Relaxed structures: amorphous Zn62In17Ge15Ga6 oxide

A learned potential made each cell by melting and quenching, and DFT then relaxed it at 0 K.

A cell of the glass, with its volume free (Ga3Ge7In7O56Zn27), relaxed in r2SCAN+rVV10:
100
Lattice="10.6684 0 0 0 10.6684 0 0 0 10.6684" pbc="T T T"
O 0.145 2.429 0.316
O 3.627 3.074 0.404
Zn 6.684 10.51 0.449
O 0.373 7.825 0.546
O 4.546 5.856 0.661
Ge 4.941 4.159 0.849
Zn 2.232 8.629 0.846
Zn 4.119 1.228 0.921
Zn 1.685 3.44 0.988
O 1.212 10.311 1.16
O 7.297 5.732 1.381
Zn 2.751 5.986 1.449
O 8.877 10.624 1.436
O 10.197 5.394 1.597
O 6.057 8.994 1.668
Zn 9.683 1.757 1.803
O 5.816 1.051 1.932
O 8.635 8.093 2.04
O 8.38 3.146 2.131
Ge 8.641 4.869 2.148
Ga 6.832 7.408 2.126
O 2.663 1.418 2.3
Zn 10.497 7.269 2.369
O 2.726 7.573 2.444
O 5.343 3.796 2.563
O 2.354 4.377 2.655
Ge 1.315 0.23 2.865
Zn 6.893 2.246 3.014
Ge 8.829 9.629 3.028
Zn 5.724 10.277 3.182
O 10.592 9.487 3.357
O 0.192 1.52 3.471
In 3.589 2.873 3.547
O 5.968 6.933 3.722
O 7.851 0.386 3.764
O 8.541 5.546 3.79
Zn 4.14 7.933 3.768
O 2.268 9.928 4.019
Zn 5.657 5.065 4.143
O 0.332 6.66 4.14
In 2.244 5.606 4.369
O 8.274 8.767 4.637
O 4.259 1.364 4.746
O 4.913 9.48 4.681
Zn 1.094 8.482 4.802
O 6.651 2.843 4.876
O 3.953 4.482 4.957
Ge 9.927 5.349 4.959
O 2.884 7.351 5.218
O 0.787 4.39 5.322
O 9.163 3.654 5.397
Zn 7.502 7.035 5.374
Ga 3.278 10.621 5.42
Ga 8.092 10.406 5.525
In 10.666 2.042 5.623
Zn 5.634 1.64 6.024
O 6.548 5.267 5.991
Ge 7.534 3.793 6.094
O 1.84 1.047 6.197
O 9.237 6.301 6.266
O 9.526 0.396 6.467
Zn 5.592 9.254 6.514
O 6.775 0.21 6.752
O 1.031 8.7 6.784
Zn 4.391 4.651 6.901
Zn 2.87 7.795 7.132
O 7.04 8.119 7.05
O 3.784 9.674 7.062
Zn 10.39 7.423 7.345
Zn 0.798 4.432 7.35
O 4.804 2.604 7.478
Zn 0.907 10.493 7.577
Zn 2.801 2.145 7.707
O 0.076 2.701 7.685
O 7.624 3.14 7.698
O 2.664 4.025 7.672
O 4.003 6.417 7.988
Zn 8.53 0.264 8.259
O 0.862 6.124 8.251
Ge 7.56 7.992 8.711
O 2.307 0.72 8.894
In 6.109 2.158 8.999
Zn 2.662 5.429 9
O 9.267 7.614 9.004
Zn 3.778 10.142 9.041
In 9.411 2.816 9.235
O 10.336 10.545 9.153
O 6.527 6.924 9.598
O 7.634 9.543 9.559
O 7.938 1.447 9.729
O 9.08 4.755 9.7
Zn 4.623 7.145 9.769
O 5.103 0.546 10.001
O 3.346 8.521 9.976
Zn 7.324 5.261 10.051
In 10.59 6.044 10.173
Zn 1.052 0.867 10.28
O 6.167 3.765 10.335
In 9.65 9.275 10.644
O 1.788 5.181 10.661

A cell of the glass, with its volume free (Ga2Ge6In8O54Zn27), relaxed in r2SCAN+rVV10:
97
Lattice="10.675 0 0 0 10.675 0 0 0 10.675" pbc="T T T"
O 3.796 2.481 0.293
In 10.29 5.225 0.346
O 7.238 8.977 0.345
In 2.172 7.46 0.396
O 9.448 0.575 0.482
Zn 7.738 7.178 0.562
O 3.472 5.769 0.912
Zn 5.383 8.951 0.904
Ga 0.142 10.153 0.907
O 6.437 2.363 1.212
O 1.751 0.528 1.301
Zn 8.11 1.357 1.625
In 7.184 4.331 1.571
O 0.616 6.496 1.63
O 1.006 3.944 1.826
In 3.409 3.899 1.821
O 8.416 5.99 1.972
O 4.97 10.405 2.137
O 2.789 8.271 2.276
Zn 5.19 1.611 2.495
Zn 1.277 2.114 2.536
Zn 3.112 10.245 2.506
O 8.64 3.076 2.558
O 5.924 7.726 2.552
O 10.457 9.449 2.575
O 5.296 4.701 2.682
In 4.185 6.653 2.88
O 3.209 2.085 3.062
Ge 0.9 5.436 3.053
O 7.729 0.255 3.217
Zn 1.185 8.443 3.429
O 2.638 5.137 3.515
Zn 7.574 6.867 3.469
Zn 6.221 9.466 3.523
O 10.611 1.607 3.79
Ga 9.139 9.858 3.778
Ge 9.559 3.041 4.038
O 0.703 6.837 4.212
O 5.611 2.186 4.34
O 10.511 4.529 4.281
O 7.91 8.546 4.401
O 2.342 9.889 4.431
Zn 5.787 4.111 4.505
Zn 7.281 1.333 4.787
O 7.183 5.464 4.826
O 3.937 7.296 4.948
Zn 3.707 1.896 5.005
O 5.074 9.913 5.066
Zn 0.967 0.59 5.19
Zn 2.516 4.435 5.349
O 8.466 2.804 5.352
Ge 3.619 8.98 5.366
O 9.97 10.052 5.412
O 1.885 2.621 5.64
Zn 10.632 6.095 5.782
O 4.412 4.436 5.903
Zn 8.576 8.768 6.277
Ge 7.661 5.894 6.475
Zn 4.715 6.275 6.492
O 9.111 6.906 6.481
O 7.498 0.617 6.585
O 1.49 5.468 6.729
Zn 5.645 0.095 6.79
O 4.133 1.343 6.841
O 1.125 0.458 7.143
O 3.181 8.936 7.059
O 6.392 6.793 7.238
Zn 9.825 0.25 7.256
In 7.728 2.521 7.525
Zn 4.395 3.208 7.484
O 8.251 4.579 7.48
In 1.14 2.51 7.639
Zn 2.884 0.073 7.76
O 9.772 2.116 7.937
O 9.109 9.323 8.142
O 5.849 9.542 8.214
Ge 2.257 5.458 8.313
O 3.811 6.307 8.334
O 2.697 3.75 8.399
O 5.98 3.372 8.481
Zn 4.378 8.458 8.562
Zn 10.075 8.05 9.238
Zn 7.799 5.075 9.264
In 7.49 10.038 9.303
O 7.503 1.395 9.419
O 3.355 0.132 9.596
O 1.216 6.083 9.579
O 1.063 2.047 9.794
Zn 9.587 2.072 9.93
O 9.091 6.584 9.87
Zn 5.815 2.31 10.063
Zn 4.771 6.105 10.142
O 4.15 8.037 10.402
O 0.712 8.868 10.401
Ge 2.517 1.347 10.477
O 8.886 3.827 10.484
O 6.508 5.586 10.6

A cell of the glass, with its volume free (Ga3Ge7In7O56Zn27), relaxed in r2SCAN+rVV10:
100
Lattice="10.7983 0 0 0 10.7983 0 0 0 10.7983" pbc="T T T"
O 8.425 1.954 0.042
O 3.743 9.866 0.227
Zn 10.422 2.434 0.335
O 0.021 4.513 0.308
Zn 2.043 4.982 0.349
Zn 4.326 7.885 0.315
Ge 10.108 8.794 0.517
O 4.179 1.643 0.633
O 0.981 9.306 0.672
O 6.392 3.489 1.076
O 7.754 6.262 1.287
O 8.722 9.686 1.253
Ge 3.622 0.217 1.53
Zn 1.839 7.927 1.643
Ga 4.763 3.01 1.693
O 3.25 4.097 1.933
Zn 10.458 5.646 1.869
Zn 7.875 2.245 2.015
Zn 6.582 5.139 2.141
O 1.66 5.986 2.073
O 3.765 7.342 2.132
O 10.306 7.589 2.132
O 9.885 1.873 2.205
O 2.272 0.929 2.522
In 8.171 7.901 2.529
Ge 3.325 5.716 2.863
O 4.586 10.457 2.932
Zn 9.311 0.084 3.08
O 6.242 8.307 3.246
O 7.512 0.894 3.298
O 5.086 5.396 3.32
Zn 2.737 2.731 3.419
O 4.677 2.492 3.498
Zn 6.637 10.115 3.507
O 7.431 3.832 3.554
O 10.172 4.624 3.65
Zn 4.081 8.637 3.555
O 1.931 8.938 3.561
Zn 10.75 2.498 3.678
Zn 0.133 8.225 3.947
O 9.093 9.139 4.004
Ga 1.82 10.7 4.067
O 8.039 6.494 4.238
Ge 8.585 4.843 4.408
O 0.096 0.464 4.512
Zn 6.077 6.77 4.522
O 2.739 5.697 4.559
Zn 4.769 0.816 4.654
O 1.405 3.148 4.674
Zn 5.729 3.68 4.7
In 0.799 5.273 5.295
O 4.461 7.952 5.341
O 3.028 0.364 5.393
O 10.603 7.045 5.411
O 6.209 10.298 5.62
Zn 8.809 8.065 5.685
O 5.713 5.214 5.934
O 5.607 2.021 5.984
Zn 3.957 6.082 6.045
O 8.627 4.517 6.117
Ga 10.377 0.244 6.35
Ge 5.564 8.847 6.432
O 9.076 1.583 6.548
Zn 1.775 2.416 6.481
O 6.909 7.708 6.47
O 3.45 3.525 6.844
O 9.467 9.542 6.816
In 7.209 0.879 7.035
O 0.709 4.174 7.13
Zn 9.729 3.247 7.238
O 1.052 0.849 7.28
Zn 2.879 10.561 7.298
In 7.205 5.592 7.353
Ge 4.717 2.489 7.486
O 3.014 6.457 7.647
O 4.576 9.348 7.763
Zn 2.398 4.655 8.146
O 6.277 2.751 8.242
O 8.638 6.803 8.273
Zn 9.892 8.399 8.286
O 3.843 1.24 8.389
O 0.541 7.011 8.499
O 1.977 9.291 8.501
Ge 2.192 7.568 8.757
O 9.009 3.946 8.856
O 6.98 10.79 8.879
O 6.5 5.342 9.327
In 10.148 5.57 9.351
Zn 5.313 10.002 9.482
O 9.92 9.806 9.72
O 2.931 4.006 9.809
Zn 1.034 10.493 9.763
Zn 2.802 2.105 9.908
In 7.259 3.448 9.912
In 7.441 7.038 10.123
Zn 8.352 0.098 10.236
O 1.083 1.478 10.356
O 2.696 7.047 10.375
O 5.987 8.402 10.426
O 9.554 7.311 10.531

A cell of the glass, with its volume free (Ga2Ge7In8O57Zn28), relaxed in r2SCAN+rVV10:
102
Lattice="10.731 0 0 0 10.731 0 0 0 10.731" pbc="T T T"
O 9.215 8.427 0.016
O 8.589 0.513 0.079
Zn 5.239 3.482 0.201
O 7.308 3.288 0.374
O 4.802 5.441 0.404
In 2.62 5.511 0.491
O 7.44 6.295 0.506
Zn 3.357 0.984 0.619
Zn 5.232 9.382 0.911
O 10.406 2.5 1.14
Zn 9.944 9.852 1.118
In 6.915 1.357 1.216
Ga 2.139 8.369 1.264
O 3.32 9.831 1.308
Ge 5.934 6.205 1.511
Zn 9.318 7.019 1.478
Zn 8.833 3.722 1.71
O 0.368 8.335 1.808
O 2.976 6.894 1.956
O 5.656 7.838 2.004
O 6.364 10.412 2.13
O 2.237 4.238 2.231
O 4.997 3.039 2.301
O 2.667 1.505 2.37
O 9.631 5.303 2.483
Zn 0.716 1.604 2.698
O 10.182 0.062 2.838
O 7.913 2.345 2.857
Ge 3.361 3.076 2.943
O 6.437 5.353 2.934
O 8.635 7.876 3.145
Zn 0.529 4.568 3.342
Zn 3.446 10.366 3.268
In 6.797 8.907 3.518
Zn 10.298 8.867 3.581
Zn 6.533 3.425 3.74
Zn 2.584 6.858 3.784
O 2.196 8.773 3.79
O 0.109 2.814 4.109
Zn 8.572 6.093 4.077
In 8.99 1.168 4.212
O 4.88 9.732 4.388
O 3.298 3.196 4.685
O 2.184 0.436 4.774
O 1.237 5.768 4.751
Zn 5.913 5.815 4.886
O 7.82 10.228 4.935
O 4.068 6.402 4.977
O 7.522 4.688 5.076
O 6.108 2.08 5.233
O 6.536 7.675 5.336
Ge 1.763 9.56 5.311
O 0.047 9.172 5.441
Zn 6 0.153 5.481
O 9.078 6.906 5.926
Zn 2.564 1.732 6.047
In 2.91 4.897 5.957
In 4.603 8.267 5.972
O 9.345 1.795 6.107
Zn 10.723 3.105 6.094
Zn 8.038 8.552 6.362
O 5.072 4.409 6.581
In 0.305 6.6 6.57
O 2.693 8.804 6.566
Ge 5.491 2.717 6.747
Zn 8.295 5.196 6.736
O 1.88 3.242 7.065
O 10.125 4.66 7.128
O 4.156 1.657 7.244
O 5.64 9.868 7.176
Zn 8.176 1.029 7.293
Zn 10.408 9.775 7.327
O 1.068 0.423 7.434
O 2.094 6.01 7.5
O 8.565 9.984 7.776
O 6.672 2.084 7.99
O 4.552 7.176 7.995
O 0.399 8.144 8.062
Zn 5.093 5.398 8.354
Zn 2.554 7.766 8.377
O 7.255 5.006 8.532
O 7.66 7.639 8.545
Zn 5.852 8.365 8.576
In 4.96 0.385 8.784
Ga 2.648 3.331 8.78
Ge 1.761 0.226 9.002
Zn 10.658 4.385 8.961
O 9.611 2.589 9.1
Zn 7.705 3.21 9.235
O 4.365 3.829 9.161
O 3.129 9.884 9.162
Ge 8.015 6.28 9.565
Zn 8.083 9.525 9.627
O 2.476 1.694 9.694
Zn 0.023 7.601 9.844
O 1.577 4.326 9.911
O 9.694 5.855 9.858
O 6.104 9.673 9.943
O 0.392 0.14 10.224
O 1.935 7.428 10.319
Ge 9.998 1.561 10.468
O 5.126 1.444 10.661

A cell of the glass, with its volume free (Ga3Ge6In7O54Zn27), relaxed in r2SCAN+rVV10:
97
Lattice="10.5722 0 0 0 10.5722 0 0 0 10.5722" pbc="T T T"
Zn 2.94 9.235 0.232
Zn 1.092 0.952 0.337
O 3.407 5.198 0.476
In 1.427 5.266 0.493
O 7.046 1.058 0.563
Zn 9.106 3.316 0.63
Zn 10.485 8.486 0.577
Ge 7.685 5.964 0.757
O 5.935 6.162 0.83
Zn 5.012 1.12 0.979
O 5.306 3.095 1.093
Zn 7.717 9.895 1.068
O 1.091 7.131 1.463
O 0.011 4.367 1.646
O 7.784 4.421 1.632
Zn 5.266 7.894 1.601
O 8.649 6.914 1.904
O 9.432 9.486 1.889
In 4.625 4.739 2.115
O 1.342 0.751 2.242
Zn 6.993 2.369 2.169
O 3.435 9.296 2.167
O 8.988 2.055 2.393
O 6.535 9.031 2.459
Zn 9.966 0.464 2.854
O 5.329 1.173 2.885
O 4.38 6.671 2.932
Zn 2.57 7.358 2.905
In 10.381 6.229 3.024
Zn 10.196 3.25 3.225
Ge 2.376 10.257 3.193
Zn 8.09 8.268 3.427
O 3.444 3.761 3.54
Zn 7.606 5.122 3.507
O 1.726 5.759 3.737
O 6.478 3.552 3.806
O 1.654 8.837 4.008
In 5.795 10.17 4.05
Zn 4.307 2.2 4.232
O 9.391 4.807 4.307
O 7.043 6.693 4.433
O 3.064 0.603 4.541
O 9.719 7.66 4.54
O 0.869 3.201 4.718
Zn 5.133 6.871 4.721
O 10.561 0.335 4.786
Ge 2.33 4.442 4.811
O 7.593 9.754 5.064
O 4.813 8.752 5.233
Ga 0.26 8.981 5.24
Ge 6.915 2.971 5.41
O 5.826 1.565 5.571
O 8.614 2.537 5.636
O 3.744 5.793 5.771
In 1.598 1.519 5.883
Zn 8.465 6.7 5.853
O 3.107 3.164 6.022
Ga 10.048 4 5.975
In 8.884 0.433 6.192
O 1.261 5.217 6.274
O 6.431 4.2 6.545
Zn 3.513 9.485 6.523
Zn 6.458 8.834 6.556
O 2.02 8.093 6.842
Ge 2.431 6.401 6.887
O 10.147 9.436 6.894
O 9.156 5.226 7.07
O 0.189 2.588 7.251
In 4.436 4.171 7.321
O 7.487 7.476 7.303
O 2.3 0.23 7.375
Zn 5.887 1.035 7.503
O 5.13 9.804 7.65
O 7.723 0.558 7.871
Zn 7.484 4.867 8.197
Zn 0.872 9.22 8.302
O 4.856 2.388 8.43
O 3.054 5.809 8.411
Zn 10.014 6.035 8.608
Zn 3.348 1.157 8.768
O 5.549 5.085 8.88
Zn 8.325 8.077 8.9
Ge 0.52 2.848 8.957
O 10.285 7.804 9.255
O 0.44 4.561 9.357
Zn 8.072 1.413 9.51
O 7.83 3.36 9.508
Zn 5.497 9.38 9.493
O 2.012 2.277 9.681
O 8.278 6.052 9.704
Ga 4.41 6.174 9.822
Zn 5.911 3.335 9.89
O 10.043 1.878 10.055
O 4.145 0.135 10.225
O 7.161 8.825 10.158
O 1.228 9.744 10.175
O 4.288 7.941 10.316

A cell of the glass, with its volume free (Ga3Ge7In7O56Zn27), relaxed in r2SCAN+rVV10:
100
Lattice="10.7323 0 0 0 10.7323 0 0 0 10.7323" pbc="T T T"
O 1.532 3.44 0.038
O 2.705 5.841 0.04
O 10.259 0.41 0.147
O 2.827 0.949 0.118
O 7.927 2.267 0.076
O 5.419 6.253 0.474
Ge 8.565 0.728 0.594
Zn 0.949 1.633 0.7
Ge 8.816 3.683 0.893
Ga 9.905 7.043 1.049
O 8.293 7.833 1.038
O 7.275 4.449 1.305
O 2.841 8.08 1.253
Zn 4.626 9.234 1.516
In 4.041 2.065 1.578
O 9.822 5.201 1.596
O 9.869 2.54 1.774
Zn 1.898 4.111 1.802
Zn 3.882 6.18 1.757
In 6.928 6.432 1.936
O 3.826 4.16 2.198
O 8.108 0.197 2.271
O 4.568 0.226 2.365
O 1.938 1.943 2.498
Zn 7.979 8.926 2.608
O 0.054 7.305 2.671
O 5.991 8.44 2.664
Zn 1.838 8.092 2.939
O 5.904 2.604 3.188
O 1.006 4.671 3.364
Ge 10.069 5.633 3.425
Zn 0.095 2.8 3.487
O 5.64 5.863 3.53
O 8.401 6.424 3.529
In 6.198 0.552 3.582
O 3.268 6.956 3.602
Zn 1.803 0.46 3.682
Ga 5.013 4.131 3.79
Zn 9.255 0.321 4.087
O 1.277 9.432 4.176
Zn 7.612 3.101 4.319
O 9.339 4.012 4.258
O 8.727 9.21 4.393
Zn 2.382 5.456 4.547
In 4.93 7.927 4.515
O 0.058 1.237 4.648
Zn 10.356 8.2 4.775
O 7.732 1.258 4.913
Zn 7.21 5.891 4.916
O 3.69 3.948 5.05
O 10.617 6.237 5.059
O 5.674 9.936 5.111
O 2.969 0.629 5.409
Zn 2.668 2.458 5.478
O 6.476 4.207 5.483
O 6.502 7.407 5.893
Zn 7.398 9.166 5.861
O 1.042 3.288 6.162
In 10.078 4.585 6.228
O 3.567 8.628 6.334
In 1.736 9.849 6.32
O 2.597 6.005 6.362
Zn 4.639 0.16 6.478
Zn 10.647 1.719 6.628
O 0.224 8.478 6.597
Zn 7.527 1.422 6.895
Zn 5.318 3.786 6.975
O 5.65 1.77 7.181
O 8.973 2.832 7.249
Ge 3.37 7.189 7.343
Zn 2.117 4.423 7.382
O 8.704 5.788 7.433
O 7.792 10.244 7.438
Zn 6.728 6.443 7.639
O 0.743 0.405 7.664
O 3.66 3.62 8.099
O 0.454 5.164 8.079
In 10.509 7.16 8.065
O 4.761 6.604 8.189
O 3.67 0.221 8.268
Ga 8.351 4.162 8.451
O 6.556 4.494 8.596
O 2.148 7.436 8.594
Zn 4.56 1.928 8.824
O 6.995 7.914 8.923
Ge 7.952 9.349 8.971
O 9.608 8.776 9.094
Zn 0.111 10.272 9.217
Zn 5.324 7.579 9.822
Ge 3.2 10.319 9.833
Zn 3.259 4.168 9.943
O 9.299 4.352 10.01
Zn 0.462 4.813 9.999
O 1.709 9.364 10.032
O 4.563 9.301 10.315
O 7.558 10.382 10.322
O 0.341 6.924 10.373
Ge 2.078 7.526 10.417
O 4.745 2.925 10.501
Zn 6.02 4.396 10.521
